Relaxed structures from a DFT study of atomic O adsorbed on Al-terminated RuAl(100) precovered with 20.5 O per nm²

They can include metastable forms and reference structures, such as a clean host or a free molecule. Learned potentials proposed many of the starting structures, and made any amorphous part.

A slab (Al48O23Ru36), relaxed in rev-vdW-DF2 with the first 48 atoms held:
107
Lattice="10.7907 0 0 -4.1503 9.9606 0 0 0 25" pbc="T T F"
Al 0 0 6
Al 4.15 0.83 6
Al 8.3 1.66 6
Al 1.66 2.49 6
Al 5.81 3.32 6
Al -0.83 4.15 6
Al 3.32 4.98 6
Al 7.471 5.81 6
Al 0.83 6.64 6
Al 4.98 7.471 6
Al -1.66 8.3 6
Al 2.49 9.131 6
Ru 2.075 0.415 7.496
Ru 6.225 1.245 7.496
Ru -0.415 2.075 7.496
Ru 3.735 2.905 7.496
Ru 7.886 3.735 7.496
Ru 1.245 4.565 7.496
Ru 5.395 5.395 7.496
Ru -1.245 6.225 7.496
Ru 2.905 7.056 7.496
Ru 7.055 7.886 7.496
Ru 0.415 8.716 7.496
Ru 4.565 9.546 7.496
Al 0 0 8.993
Al 4.15 0.83 8.993
Al 8.3 1.66 8.993
Al 1.66 2.49 8.993
Al 5.81 3.32 8.993
Al -0.83 4.15 8.993
Al 3.32 4.98 8.993
Al 7.471 5.81 8.993
Al 0.83 6.64 8.993
Al 4.98 7.471 8.993
Al -1.66 8.3 8.993
Al 2.49 9.131 8.993
Ru 2.075 0.415 10.489
Ru 6.225 1.245 10.489
Ru -0.415 2.075 10.489
Ru 3.735 2.905 10.489
Ru 7.886 3.735 10.489
Ru 1.245 4.565 10.489
Ru 5.395 5.395 10.489
Ru -1.245 6.225 10.489
Ru 2.905 7.056 10.489
Ru 7.055 7.886 10.489
Ru 0.415 8.716 10.489
Ru 4.565 9.546 10.489
Al 0.003 0.006 11.914
Al 4.158 0.829 11.929
Al 8.326 1.63 11.893
Al 1.66 2.49 11.913
Al 5.784 3.35 11.893
Al -0.838 4.151 11.929
Al 3.317 4.974 11.914
Al 7.486 5.808 11.924
Al 4.98 7.471 11.914
Al 2.474 9.133 11.924
Al 0.786 6.628 11.957
Al -1.616 8.313 11.957
Ru 2.104 0.469 13.422
Ru 6.259 1.348 13.367
Ru -0.438 2.019 13.438
Ru 3.758 2.961 13.437
Ru 7.852 3.632 13.367
Ru 1.216 4.511 13.422
Ru 5.412 5.418 13.416
Ru 2.883 7.007 13.393
Ru 7.078 7.934 13.393
Ru 4.549 9.522 13.416
Ru -1.241 6.251 13.493
Ru 0.411 8.691 13.493
O 5.314 0.263 14.813
O 8.796 4.717 14.812
O 9.492 0.749 14.938
O 2.929 1.754 14.898
O 7.055 2.49 14.916
O 0.39 3.227 14.898
O 4.618 4.231 14.938
O 2.041 5.727 14.879
O 6.255 6.718 14.857
O 3.705 8.223 14.857
O -2.872 9.214 14.879
Al 0.376 6.264 15.617
Al -1.206 8.679 15.616
Al 7.704 5.929 15.693
O -1.621 6.972 15.7
O 0.792 7.97 15.703
Al 2.257 9.013 15.693
Al 4.246 1.142 16.117
Al 8.121 1.429 16.071
Al 1.66 2.49 16.053
Al 5.99 3.552 16.071
Al -0.926 3.839 16.116
Al 3.284 4.988 16.054
Al 4.98 7.47 16.056
Al -4.115 9.952 16.054
O 7.292 0.076 16.713
O 6.819 4.905 16.713
O 0.714 1.329 16.823
O 2.605 3.651 16.823
O -0.005 5.102 16.797
O 3.943 6.36 16.799
O 6.017 8.58 16.799
O -0.826 9.84 16.797
O 5.227 2.281 16.886
O 8.884 2.7 16.885

A slab (Al48O23Ru36), relaxed in rev-vdW-DF2 with the first 48 atoms held:
107
Lattice="10.7907 0 0 -4.1503 9.9606 0 0 0 25" pbc="T T F"
Al 0 0 6
Al 4.15 0.83 6
Al 8.3 1.66 6
Al 1.66 2.49 6
Al 5.81 3.32 6
Al -0.83 4.15 6
Al 3.32 4.98 6
Al 7.471 5.81 6
Al 0.83 6.64 6
Al 4.98 7.471 6
Al -1.66 8.3 6
Al 2.49 9.131 6
Ru 2.075 0.415 7.496
Ru 6.225 1.245 7.496
Ru -0.415 2.075 7.496
Ru 3.735 2.905 7.496
Ru 7.886 3.735 7.496
Ru 1.245 4.565 7.496
Ru 5.395 5.395 7.496
Ru -1.245 6.225 7.496
Ru 2.905 7.056 7.496
Ru 7.055 7.886 7.496
Ru 0.415 8.716 7.496
Ru 4.565 9.546 7.496
Al 0 0 8.993
Al 4.15 0.83 8.993
Al 8.3 1.66 8.993
Al 1.66 2.49 8.993
Al 5.81 3.32 8.993
Al -0.83 4.15 8.993
Al 3.32 4.98 8.993
Al 7.471 5.81 8.993
Al 0.83 6.64 8.993
Al 4.98 7.471 8.993
Al -1.66 8.3 8.993
Al 2.49 9.131 8.993
Ru 2.075 0.415 10.489
Ru 6.225 1.245 10.489
Ru -0.415 2.075 10.489
Ru 3.735 2.905 10.489
Ru 7.886 3.735 10.489
Ru 1.245 4.565 10.489
Ru 5.395 5.395 10.489
Ru -1.245 6.225 10.489
Ru 2.905 7.056 10.489
Ru 7.055 7.886 10.489
Ru 0.415 8.716 10.489
Ru 4.565 9.546 10.489
Al -0.004 0.007 11.932
Al 4.178 0.817 11.931
Al 8.314 1.621 11.9
Al 1.669 2.489 11.926
Al 5.799 3.345 11.897
Al -0.834 4.145 11.921
Al 3.312 4.992 11.929
Al 7.477 5.817 11.917
Al 0.821 6.622 11.916
Al 4.982 7.473 11.936
Al -1.662 8.32 11.909
Al 2.473 9.128 11.937
Ru 2.118 0.421 13.42
Ru 6.261 1.312 13.38
Ru -0.428 2.042 13.443
Ru 3.8 2.97 13.412
Ru 7.854 3.649 13.353
Ru 1.201 4.532 13.445
Ru 5.431 5.437 13.439
Ru -1.215 6.304 13.423
Ru 2.844 7.004 13.437
Ru 7.103 7.94 13.444
Ru 0.335 8.613 13.433
Ru 4.543 9.523 13.439
O 8.724 4.883 14.631
O 5.344 0.078 14.836
O 3.076 1.673 14.838
O 7.055 2.497 14.935
O 0.478 3.208 14.868
O 4.621 4.245 14.934
O 6.319 6.717 14.922
O 3.72 8.213 14.873
O 9.47 0.788 14.96
O 1.923 5.74 14.953
O -2.833 9.222 14.957
Al 7.761 5.86 15.794
Al -1.154 8.578 15.755
Al 2.233 8.844 15.796
Al 1.866 2.466 15.885
Al 0.241 6.165 15.943
Al 0.038 0.081 16.043
Al 3.282 5.038 16.024
Al 4.354 1.027 16.091
Al 8.023 1.391 16.094
Al 5.974 3.531 16.074
O -1.589 6.894 16.053
Al 5.035 7.507 16.075
O 0.764 7.86 16.09
O 7.239 0.011 16.743
Al -0.482 3.221 16.69
O 0.583 1.627 16.759
O 2.655 3.652 16.777
O 6.789 4.864 16.758
O 3.954 6.402 16.787
O 5.996 8.701 16.826
O -0.95 9.928 16.795
O 5.242 2.228 16.872
O 8.782 2.596 17.018
O 0.004 4.832 16.977

A slab (Al48O22Ru36), relaxed in rev-vdW-DF2 with the first 48 atoms held:
106
Lattice="10.7907 0 0 -4.1503 9.9606 0 0 0 25" pbc="T T F"
Al 0 0 6
Al 4.15 0.83 6
Al 8.3 1.66 6
Al 1.66 2.49 6
Al 5.81 3.32 6
Al -0.83 4.15 6
Al 3.32 4.98 6
Al 7.471 5.81 6
Al 0.83 6.64 6
Al 4.98 7.471 6
Al -1.66 8.3 6
Al 2.49 9.131 6
Ru 2.075 0.415 7.496
Ru 6.225 1.245 7.496
Ru -0.415 2.075 7.496
Ru 3.735 2.905 7.496
Ru 7.886 3.735 7.496
Ru 1.245 4.565 7.496
Ru 5.395 5.395 7.496
Ru -1.245 6.225 7.496
Ru 2.905 7.056 7.496
Ru 7.055 7.886 7.496
Ru 0.415 8.716 7.496
Ru 4.565 9.546 7.496
Al 0 0 8.993
Al 4.15 0.83 8.993
Al 8.3 1.66 8.993
Al 1.66 2.49 8.993
Al 5.81 3.32 8.993
Al -0.83 4.15 8.993
Al 3.32 4.98 8.993
Al 7.471 5.81 8.993
Al 0.83 6.64 8.993
Al 4.98 7.471 8.993
Al -1.66 8.3 8.993
Al 2.49 9.131 8.993
Ru 2.075 0.415 10.489
Ru 6.225 1.245 10.489
Ru -0.415 2.075 10.489
Ru 3.735 2.905 10.489
Ru 7.886 3.735 10.489
Ru 1.245 4.565 10.489
Ru 5.395 5.395 10.489
Ru -1.245 6.225 10.489
Ru 2.905 7.056 10.489
Ru 7.055 7.886 10.489
Ru 0.415 8.716 10.489
Ru 4.565 9.546 10.489
Al 10.777 0.019 11.948
Al 4.154 0.826 11.933
Al 8.334 1.628 11.91
Al 1.643 2.508 11.943
Al 5.796 3.351 11.901
Al 3.345 5.003 11.917
Al 7.488 5.789 11.937
Al 0.83 6.643 11.924
Al 5 7.455 11.913
Al -1.648 8.307 11.936
Al 2.429 9.132 11.92
Al -0.814 4.114 11.984
Ru 2.115 0.477 13.424
Ru 6.218 1.312 13.376
Ru 3.766 2.991 13.434
Ru 7.845 3.602 13.381
Ru 1.294 4.575 13.366
Ru -1.193 6.241 13.421
Ru 2.905 7.05 13.395
Ru 7.096 7.927 13.424
Ru 4.446 9.447 13.379
Ru -0.419 2.057 13.527
Ru 5.455 5.461 13.451
Ru 0.328 8.63 13.488
O 5.214 0.182 14.833
O 9.207 0.76 14.848
O 2.878 1.835 14.87
O 6.989 2.461 14.924
O 4.668 4.264 14.938
O 8.772 4.677 14.855
O 2.139 5.777 14.922
O 3.655 8.24 14.903
O -2.82 9.214 14.901
O 6.299 6.773 14.955
Al 0.341 6.132 15.504
Al 1.643 3.152 15.647
Al -0.028 0.203 15.72
Al 2.128 8.916 15.733
O 0.306 1.99 15.761
Al 7.703 5.86 15.777
Al -1.219 8.528 15.811
Al -1.054 3.443 15.944
O 0.687 7.854 15.879
Al 4.099 1.166 16.113
Al 5.957 3.504 16.093
Al 3.447 5.133 16.089
O -1.623 6.832 16.072
Al 5.025 7.671 16.098
Al 7.881 1.326 16.155
O 0.288 4.52 16.247
O 5.986 8.942 16.728
O 2.803 3.705 16.774
O 6.774 4.842 16.767
O -1.012 9.892 16.813
O 3.003 9.891 16.809
O 5.25 2.167 16.862
O 4.095 6.483 16.88
O 8.704 2.574 16.973
